Relaxed structures from a DFT study of Sb on Te's site at the perfect screw dislocation in CdTe (F-43m)

They can include metastable forms and reference structures, such as a clean host or a free molecule. Learned potentials proposed many of the starting structures, and made any amorphous part.

The defect in the dipole's cell (Cd288SbTe287, net moment 1 μB), relaxed in r2SCAN:
576
Lattice="24.4714 -22.6404 2.3182 23.7863 22.6404 -2.3204 0 0 18.5481" pbc="T T T"
Te 14.307 10.757 -1.033
Cd 33.04 11.856 -0.901
Cd 30.342 8.099 -0.816
Te 27.677 7.124 -0.67
Te 30.355 10.93 -0.723
Cd 16.973 11.708 -0.748
Cd 22.304 7.989 -0.639
Te 22.316 10.824 -0.615
Cd 24.979 11.801 -0.603
Te 16.974 14.532 -0.642
Cd 27.637 15.608 -0.504
Te 24.975 14.634 -0.435
Cd 19.62 15.518 -0.447
Te 27.587 18.436 -0.217
Te 19.613 18.341 -0.106
Cd 22.253 19.335 -0.099
Te 2.289 -0.456 0.243
Cd 4.944 0.521 0.29
Cd 45.173 0.44 0.354
Cd 14.45 -3.31 0.479
Te 42.519 -0.545 0.493
Te 10.299 -0.439 0.513
Te 4.908 3.347 0.555
Te 36.328 -4.284 0.726
Cd 39.77 4.206 0.799
Cd 7.572 4.298 0.753
Te 7.576 7.132 0.809
Cd 37.157 0.427 0.893
Te 37.086 3.269 1.031
Te 39.743 7.046 0.984
Cd 10.263 8.03 1.088
Cd 36.142 -7.058 1.159
Cd 34.389 8.048 1.236
Cd 12.956 11.756 1.239
Te 12.95 3.238 1.298
Cd 11.921 -6.959 1.414
Cd 12.919 0.405 1.401
Te 15.632 6.984 1.398
Te 34.375 10.887 1.394
Cd 31.678 4.344 1.486
Te 31.693 7.17 1.487
Te 9.251 -7.945 1.618
Te 34.414 -0.294 1.593
Cd 15.638 4.15 1.552
Cd 18.302 7.941 1.588
Te 18.314 10.772 1.578
Cd 28.998 11.851 1.61
Te 11.931 -4.125 1.729
Te 20.991 3.252 1.732
Te 29.021 3.365 1.713
Te 23.658 7.068 1.682
Cd 26.322 8.045 1.652
Te 26.333 10.879 1.707
Cd 20.974 11.751 1.709
Te 18.347 -0.573 1.846
Cd 23.651 4.235 1.776
Te 28.997 14.683 1.794
Cd 29.02 0.542 1.921
Te 20.967 14.581 1.865
Cd 23.624 15.561 1.898
Cd 6.461 -3.226 1.986
Cd 34.247 -3.066 1.96
Te 26.377 -0.458 2.021
Cd 21 0.422 1.959
Cd 26.238 19.373 2.132
Cd 38.573 -3.463 2.247
Te 23.586 18.387 2.201
Cd 26.484 -3.271 2.439
Te 23.842 -4.268 2.454
Te 31.796 -4.215 2.52
Cd 18.51 -3.355 2.507
Te 46.541 -0.494 2.645
Te 6.288 -0.437 2.591
Cd 0.939 0.484 2.584
Cd 24.018 -18.404 2.844
Te 29.348 -7.974 2.849
Cd 23.953 -7.093 2.773
Te 15.861 -4.303 2.804
Cd 8.932 0.541 2.835
Te 21.351 -19.368 2.915
Te 26.683 -11.769 2.949
Te 21.29 -8.06 2.853
Cd 41.108 0.363 2.856
Te 24.01 -15.569 2.97
Cd 26.68 -14.607 2.977
Cd 21.305 -10.893 2.984
Cd 29.357 -10.816 3.03
Cd 32.044 -7.071 2.965
Cd 18.638 -14.671 3.098
Cd 15.924 -7.121 3.11
Te 38.455 -0.652 3.127
Te 41.098 3.217 3.087
Te 8.926 3.363 3.083
Te 18.632 -11.835 3.154
Te 34.733 -11.771 3.256
Cd 38.406 8.016 3.326
Cd 35.748 4.243 3.379
Te 11.602 7.055 3.433
Cd 13.263 -10.807 3.512
Te 37.436 -8.06 3.508
Te 35.726 7.082 3.532
Cd 11.602 4.215 3.581
Te 14.292 10.793 3.583
Te 13.255 -7.968 3.689
Cd 14.288 7.961 3.687
Cd 33.04 11.855 3.735
Te 14.304 -0.663 3.844
Te 33.04 3.422 3.785
Cd 30.341 8.098 3.818
Cd 33.003 0.607 3.928
Te 16.97 3.186 3.893
Te 19.645 7.004 3.918
Te 30.355 10.929 3.913
Cd 16.965 11.715 3.886
Cd 40.101 -7.14 3.98
Cd 7.888 -7.018 3.963
Cd 19.633 4.169 4.037
Cd 27.664 4.293 4.031
Te 27.676 7.124 3.966
Cd 22.307 7.986 4
Te 22.32 10.82 4.026
Cd 24.982 11.799 4.035
Te 16.964 14.541 3.995
Cd 16.95 0.343 4.123
Te 25.005 3.311 4.102
Cd 27.638 15.607 4.133
Cd 10.463 -3.174 4.175
Te 30.379 -0.413 4.249
Te 24.977 14.631 4.203
Cd 19.615 15.518 4.189
Te 7.822 -4.181 4.267
Te 22.367 -0.51 4.303
Cd 25.018 0.483 4.32
Te 27.591 18.434 4.425
Te 40.071 -4.35 4.474
Cd 42.701 -3.354 4.522
Te 19.576 18.343 4.511
Cd 22.223 19.329 4.532
Te 19.854 -4.308 4.839
Te 27.832 -4.232 4.775
Cd 22.498 -3.318 4.753
Cd 30.454 -3.202 4.812
Te 2.291 -0.456 4.882
Cd 4.945 0.521 4.928
Cd 45.16 0.43 4.989
Te 25.308 -8.02 5.103
Cd 27.978 -7.06 5.146
Cd 14.449 -3.31 5.116
Te 42.503 -0.555 5.13
Te 10.299 -0.438 5.148
Te 25.37 -19.327 5.152
Cd 28.035 -18.359 5.196
Cd 19.94 -7.129 5.167
Te 4.909 3.346 5.193
Cd 19.982 -18.457 5.251
Te 28.033 -15.524 5.298
Cd 22.651 -14.658 5.293
Te 22.655 -11.819 5.3
Cd 25.324 -10.857 5.261
Te 33.429 -7.945 5.334
Te 19.98 -15.616 5.402
Cd 30.706 -14.568 5.434
Te 30.717 -11.729 5.365
Te 17.274 -8.066 5.42
Te 36.285 -4.24 5.357
Cd 39.766 4.197 5.43
Cd 7.573 4.298 5.391
Te 7.577 7.131 5.447
Cd 17.283 -10.899 5.483
Cd 33.405 -10.792 5.549
Cd 37.147 0.408 5.509
Te 39.741 7.038 5.619
Te 37.084 3.254 5.661
Cd 10.264 8.027 5.726
Te 14.601 -11.786 5.803
Cd 36.123 -7.013 5.803
Te 12.95 3.241 5.932
Cd 34.386 8.049 5.874
Cd 12.952 11.771 5.871
Cd 12.921 0.408 6.036
Te 15.63 6.992 6.02
Te 34.374 10.888 6.031
Cd 11.921 -6.959 6.051
Cd 31.675 4.342 6.113
Te 31.691 7.168 6.12
Te 34.4 -0.272 6.237
Cd 15.637 4.157 6.183
Cd 18.3 7.945 6.224
Te 18.309 10.777 6.211
Cd 28.999 11.852 6.246
Te 9.251 -7.946 6.254
Te 29.018 3.364 6.347
Te 23.659 7.067 6.321
Cd 26.323 8.044 6.29
Te 26.335 10.877 6.345
Cd 20.971 11.751 6.344
Te 11.93 -4.125 6.365
Te 20.991 3.25 6.371
Cd 23.651 4.234 6.414
Te 28.997 14.683 6.431
Te 18.346 -0.574 6.484
Cd 29.015 0.54 6.55
Te 20.966 14.582 6.498
Cd 23.623 15.561 6.533
Cd 6.464 -3.228 6.625
Cd 34.21 -3.035 6.605
Cd 20.999 0.421 6.595
Te 26.372 -0.459 6.654
Te 23.572 18.387 6.829
Cd 26.226 19.369 6.766
Cd 38.538 -3.448 6.875
Te 23.84 -4.27 7.087
Cd 18.509 -3.356 7.143
Cd 26.481 -3.272 7.063
Te 31.782 -4.219 7.17
Te 6.289 -0.439 7.229
Cd 0.931 0.478 7.22
Te 46.53 -0.498 7.281
Cd 23.95 -7.095 7.408
Te 15.86 -4.304 7.441
Cd 24.01 -18.41 7.48
Te 21.287 -8.063 7.489
Te 29.341 -7.977 7.489
Cd 41.101 0.363 7.492
Cd 8.933 0.539 7.472
Te 21.343 -19.376 7.551
Te 24.006 -15.574 7.606
Cd 26.676 -14.611 7.614
Te 26.68 -11.772 7.586
Cd 21.303 -10.897 7.619
Cd 32.036 -7.076 7.609
Cd 18.635 -14.676 7.733
Cd 29.354 -10.82 7.669
Cd 15.923 -7.122 7.747
Te 41.094 3.217 7.723
Te 8.926 3.36 7.719
Te 18.63 -11.839 7.79
Te 38.444 -0.643 7.759
Te 34.734 -11.773 7.897
Cd 35.749 4.237 8.01
Cd 38.406 8.013 7.96
Cd 13.262 -10.807 8.149
Te 37.421 -8.041 8.141
Te 11.603 7.049 8.07
Cd 11.602 4.21 8.218
Te 35.727 7.078 8.166
Te 14.294 10.784 8.204
Te 13.255 -7.968 8.326
Cd 14.29 7.953 8.316
Te 33.034 3.439 8.42
Cd 30.339 8.101 8.449
Cd 33.04 11.857 8.373
Te 14.305 -0.662 8.48
Te 16.969 3.189 8.526
Te 30.354 10.932 8.549
Cd 16.962 11.72 8.52
Cd 40.089 -7.135 8.62
Cd 7.889 -7.019 8.6
Cd 32.98 0.63 8.563
Te 19.643 7.006 8.552
Te 27.676 7.124 8.603
Cd 22.306 7.987 8.637
Te 16.961 14.547 8.627
Te 25.005 3.31 8.74
Cd 19.632 4.17 8.674
Cd 27.663 4.293 8.665
Te 22.318 10.821 8.662
Cd 24.981 11.798 8.672
Cd 10.466 -3.175 8.813
Cd 16.95 0.346 8.759
Te 24.976 14.63 8.838
Cd 19.615 15.52 8.822
Cd 27.638 15.605 8.77
Te 7.824 -4.181 8.905
Te 22.365 -0.511 8.939
Te 30.366 -0.411 8.884
Cd 25.015 0.482 8.955
Te 40.052 -4.339 9.09
Te 19.569 18.344 9.141
Te 27.587 18.433 9.057
Cd 42.69 -3.352 9.155
Cd 22.218 19.328 9.165
Te 27.809 -4.237 9.408
Cd 22.495 -3.32 9.386
Cd 30.423 -3.198 9.448
Te 19.851 -4.31 9.475
Te 2.286 -0.46 9.518
Cd 45.153 0.428 9.626
Cd 4.941 0.515 9.564
Te 25.301 -8.024 9.74
Te 25.365 -19.332 9.788
Cd 28.03 -18.364 9.832
Cd 19.939 -7.131 9.804
Cd 27.969 -7.064 9.785
Cd 14.451 -3.309 9.754
Te 42.495 -0.554 9.768
Te 10.3 -0.438 9.786
Te 4.905 3.341 9.829
Cd 19.978 -18.46 9.887
Te 28.029 -15.529 9.935
Cd 22.648 -14.661 9.93
Te 22.65 -11.822 9.936
Cd 25.32 -10.861 9.897
Te 19.977 -15.619 10.038
Te 30.713 -11.735 10.004
Te 33.421 -7.956 9.974
Cd 7.57 4.29 10.027
Cd 30.702 -14.574 10.071
Cd 17.283 -10.901 10.119
Te 17.273 -8.068 10.057
Te 36.275 -4.249 10.102
Cd 37.139 0.409 10.145
Cd 39.764 4.197 10.066
Te 7.573 7.123 10.083
Cd 33.401 -10.803 10.191
Te 37.081 3.256 10.298
Te 39.74 7.038 10.255
Te 14.6 -11.788 10.439
Cd 10.261 8.013 10.364
Cd 36.109 -7.032 10.458
Cd 34.39 8.05 10.509
Cd 12.957 11.725 10.507
Te 12.95 3.239 10.57
Cd 11.921 -6.958 10.688
Cd 12.921 0.406 10.674
Cd 31.666 4.361 10.746
Te 15.629 6.991 10.655
Te 34.376 10.889 10.667
Cd 15.637 4.156 10.819
Te 31.689 7.184 10.756
Te 18.307 10.779 10.844
Te 9.251 -7.945 10.892
Te 34.385 -0.255 10.861
Cd 18.298 7.947 10.859
Cd 26.323 8.043 10.928
Cd 28.999 11.849 10.885
Te 11.932 -4.125 11.004
Te 20.992 3.251 11.008
Te 29.016 3.369 10.984
Te 23.659 7.066 10.959
Te 26.334 10.877 10.983
Cd 20.969 11.754 10.979
Te 18.348 -0.573 11.121
Cd 23.653 4.233 11.053
Te 20.964 14.585 11.133
Te 28.997 14.681 11.069
Cd 34.144 -3.009 11.21
Cd 21.001 0.42 11.235
Cd 29.006 0.546 11.187
Cd 23.623 15.56 11.169
Cd 6.461 -3.229 11.26
Te 26.366 -0.459 11.291
Cd 26.229 19.369 11.4
Cd 38.586 -3.433 11.509
Te 23.575 18.387 11.458
Te 23.828 -4.273 11.723
Cd 26.465 -3.272 11.699
Te 31.746 -4.231 11.798
Cd 18.512 -3.355 11.781
Te 46.528 -0.5 11.915
Te 6.287 -0.44 11.866
Cd 0.929 0.475 11.856
Cd 23.948 -7.097 12.047
Cd 24.007 -18.413 12.116
Te 21.285 -8.064 12.127
Te 29.33 -7.982 12.126
Te 15.862 -4.303 12.078
Cd 41.1 0.371 12.135
Cd 8.932 0.536 12.109
Te 21.34 -19.378 12.188
Te 24.002 -15.577 12.243
Te 26.674 -11.777 12.223
Cd 32.027 -7.092 12.25
Cd 26.672 -14.615 12.25
Cd 21.301 -10.898 12.257
Cd 29.348 -10.825 12.306
Cd 18.634 -14.677 12.37
Te 18.629 -11.84 12.427
Cd 15.924 -7.121 12.383
Te 38.442 -0.635 12.397
Te 41.094 3.223 12.361
Te 8.925 3.357 12.357
Te 34.731 -11.789 12.535
Cd 35.753 4.242 12.649
Cd 38.407 8.018 12.597
Te 11.602 7.046 12.71
Cd 13.263 -10.806 12.785
Te 37.448 -8.092 12.756
Te 35.729 7.084 12.803
Cd 11.601 4.207 12.856
Te 14.296 10.773 12.852
Te 13.256 -7.968 12.962
Cd 14.292 7.944 12.956
Cd 33.04 11.856 13.01
Te 14.305 -0.662 13.118
Te 33.031 3.467 13.051
Cd 30.342 8.098 13.096
Cd 7.888 -7.019 13.238
Cd 32.961 0.664 13.182
Te 16.968 3.189 13.162
Te 19.641 7.007 13.187
Te 27.677 7.124 13.242
Te 30.355 10.93 13.189
Cd 16.962 11.72 13.155
Cd 40.095 -7.125 13.259
Cd 19.632 4.171 13.31
Cd 27.667 4.293 13.307
Cd 22.304 7.988 13.273
Te 22.316 10.823 13.297
Cd 24.98 11.8 13.309
Te 16.969 14.547 13.262
Cd 16.951 0.346 13.396
Te 25.008 3.309 13.379
Cd 27.637 15.606 13.406
Te 7.822 -4.182 13.541
Cd 10.464 -3.176 13.45
Te 30.36 -0.406 13.515
Te 24.975 14.632 13.475
Cd 19.619 15.526 13.46
Te 22.369 -0.51 13.579
Cd 25.02 0.481 13.599
Te 40.037 -4.337 13.746
Te 27.587 18.434 13.693
Cd 42.674 -3.355 13.784
Te 19.58 18.352 13.766
Cd 22.228 19.333 13.795
Te 27.791 -4.239 14.042
Cd 22.5 -3.319 14.03
Te 19.855 -4.308 14.114
Cd 30.399 -3.195 14.079
Te 2.286 -0.46 14.154
Cd 4.942 0.516 14.201
Cd 45.157 0.429 14.262
Te 25.362 -19.335 14.424
Te 25.301 -8.024 14.378
Cd 19.94 -7.129 14.442
Cd 27.97 -7.063 14.428
Cd 14.451 -3.31 14.39
Te 42.499 -0.552 14.403
Te 10.299 -0.439 14.423
Cd 19.98 -18.458 14.525
Cd 28.027 -18.37 14.469
Cd 25.32 -10.861 14.536
Te 4.905 3.341 14.466
Te 28.022 -15.536 14.572
Cd 22.649 -14.66 14.568
Te 22.65 -11.822 14.574
Te 30.698 -11.751 14.64
Te 33.407 -7.993 14.603
Te 19.978 -15.617 14.675
Cd 30.695 -14.588 14.708
Te 17.274 -8.066 14.694
Cd 39.767 4.207 14.705
Cd 7.57 4.289 14.665
Te 7.572 7.122 14.721
Cd 17.284 -10.898 14.756
Cd 33.385 -10.831 14.828
Cd 37.145 0.41 14.793
Te 37.088 3.263 14.935
Te 39.743 7.047 14.892
Cd 10.26 8.014 15.003
Te 14.601 -11.784 15.076
Cd 36.128 -7.154 15.067
Cd 34.39 8.049 15.147
Sb 36.349 -4.411 15.245
Te 12.95 3.238 15.209
Cd 12.974 11.696 15.175
Cd 11.921 -6.959 15.325
Cd 12.92 0.405 15.311
Te 15.628 6.988 15.298
Te 34.376 10.888 15.305
Cd 31.677 4.346 15.404
Te 31.693 7.172 15.4
Te 9.251 -7.945 15.529
Te 34.378 -0.203 15.469
Cd 15.637 4.154 15.457
Cd 18.298 7.946 15.495
Te 18.308 10.778 15.48
Cd 28.999 11.85 15.523
Te 11.932 -4.125 15.64
Te 20.992 3.252 15.644
Te 29.021 3.366 15.625
Te 23.658 7.068 15.594
Cd 26.322 8.044 15.565
Te 26.333 10.878 15.619
Cd 20.969 11.756 15.615
Cd 23.652 4.235 15.689
Te 28.996 14.683 15.706
Cd 34.144 -2.955 15.768
Te 18.347 -0.572 15.758
Cd 29.02 0.543 15.833
Te 20.966 14.587 15.771
Cd 23.624 15.565 15.807
Cd 6.46 -3.229 15.897
Te 26.377 -0.459 15.933
Cd 21.001 0.421 15.872
Cd 26.23 19.372 16.037
Te 23.576 18.392 16.096
Cd 38.686 -3.375 16.272
Te 23.839 -4.269 16.366
Te 31.741 -4.201 16.411
Cd 18.511 -3.354 16.419
Cd 26.481 -3.272 16.351
Te 6.287 -0.44 16.503
Cd 0.934 0.481 16.493
Te 46.534 -0.495 16.551
Cd 23.95 -7.093 16.685
Te 15.862 -4.303 16.715
Cd 8.932 0.536 16.747
Te 21.344 -19.376 16.824
Cd 24.011 -18.41 16.753
Te 21.287 -8.061 16.764
Te 29.348 -7.973 16.762
Cd 41.137 0.407 16.773
Te 24.006 -15.573 16.88
Cd 26.676 -14.61 16.888
Te 26.678 -11.772 16.86
Cd 21.304 -10.894 16.894
Cd 29.352 -10.815 16.944
Cd 32.044 -7.048 16.867
Cd 18.637 -14.671 17.007
Cd 15.924 -7.121 17.021
Te 41.111 3.252 16.999
Te 8.924 3.357 16.995
Te 18.631 -11.835 17.064
Te 38.482 -0.572 17.051
Te 34.736 -11.79 17.173
Cd 38.407 8.016 17.236
Cd 35.754 4.239 17.284
Te 11.602 7.045 17.349
Cd 13.263 -10.806 17.423
Te 37.46 -8.133 17.435
Te 35.729 7.08 17.442
Cd 11.6 4.207 17.494
Te 13.256 -7.968 17.6
Cd 14.294 7.929 17.607
Te 33.043 3.43 17.704
Te 14.304 -0.662 17.755
Te 16.968 3.19 17.801
Te 19.642 7.007 17.825
Cd 40.094 -7.144 17.896
Cd 7.888 -7.019 17.874
Cd 32.998 0.617 17.858
Cd 19.631 4.171 17.946
Cd 27.666 4.292 17.944
Cd 16.95 0.346 18.033
Te 25.007 3.31 18.015
Cd 10.464 -3.176 18.087
Te 7.822 -4.181 18.178
Te 22.369 -0.509 18.215
Te 30.376 -0.409 18.163
Cd 25.021 0.482 18.234
Te 40.161 -4.359 18.441
Cd 42.772 -3.341 18.45
Te 27.82 -4.231 18.692
Cd 22.501 -3.318 18.668
Cd 30.441 -3.201 18.722
Te 19.856 -4.307 18.751
Te 25.308 -8.018 19.014
Te 25.368 -19.329 19.061
Cd 28.032 -18.361 19.106
Cd 19.941 -7.128 19.079
Cd 27.978 -7.059 19.058
Cd 19.997 -18.441 19.162
Te 28.031 -15.526 19.209
Cd 22.657 -14.651 19.204
Te 22.656 -11.814 19.211
Cd 25.325 -10.854 19.173
Te 33.432 -7.942 19.234
Te 19.985 -15.603 19.313
Cd 30.704 -14.569 19.344
Te 30.717 -11.73 19.274
Te 17.274 -8.066 19.331
Cd 17.285 -10.898 19.394
Cd 33.404 -10.788 19.454
Te 14.602 -11.785 19.714
